Relaxed point defects in ScRh3Ge2 (P-3m1)

Each is one defect in a periodic cell, named by the atoms that it adds and removes. Nearby atoms may have rearranged, and its site needn't be the most stable one. Unless it was free, the lattice is the bulk crystal's, which may come from another functional.

One interstitial He atom (Ge16HeRh24Sc8), relaxed in r2SCAN with the lattice free:
49
Lattice="3.9597 -6.8583 -0.0004 0.1286 0.0735 12.4023 -0.6831 -14.1103 -12.498" pbc="T T T"
Sc -0.463 -14.004 -9.668
Sc 1.675 -17.342 -9.594
Ge 3.094 -18.775 -7.53
Ge 1.144 -15.397 -7.53
Rh 3.426 -16.331 -7.363
Rh 1.436 -12.907 -7.132
Rh 1.601 -15.107 -5.161
Rh -0.386 -11.666 -5.161
Ge -0.093 -9.218 -4.989
Ge 1.869 -12.658 -4.848
Sc 1.759 -17.294 -3.404
Sc -0.249 -13.881 -3.376
Sc 3.356 -14.134 -2.958
Sc 1.334 -10.632 -2.958
Ge 3.644 -11.633 -1.476
Ge 1.672 -8.199 -1.468
Ge 3.189 -18.744 -1.355
Ge 1.218 -15.331 -1.355
Rh 1.503 -12.869 -1.264
Rh 3.483 -16.299 -1.186
Rh 3.548 -7.117 -0.212
Rh 1.545 -3.701 -0.203
Rh 2.132 -10.202 0.101
Rh 0.168 -6.801 0.101
Rh 1.629 -15.061 1.024
Rh -0.332 -11.665 1.025
Ge 1.977 -12.596 1.061
Ge -0.08 -9.211 1.187
Ge 2.016 -5.682 1.354
Ge 0.065 -2.303 1.355
Rh 1.892 -8.073 2.131
Rh -0.106 -4.654 2.176
Sc 3.443 -14.122 3.217
He 1.298 -12.988 3.215
Sc 1.388 -10.564 3.217
Rh 3.82 -9.25 3.931
Rh 1.837 -5.815 3.932
Ge 3.662 -11.623 4.738
Ge 1.728 -8.168 4.762
Rh 3.631 -7.069 5.942
Rh 1.592 -3.674 5.952
Rh 2.23 -10.157 6.34
Rh 0.257 -6.738 6.34
Ge 2.127 -5.646 7.597
Ge 0.152 -2.225 7.597
Rh 2.003 -8.009 8.352
Rh 0.018 -4.583 8.39
Rh 3.908 -9.193 10.162
Rh 1.93 -5.767 10.162
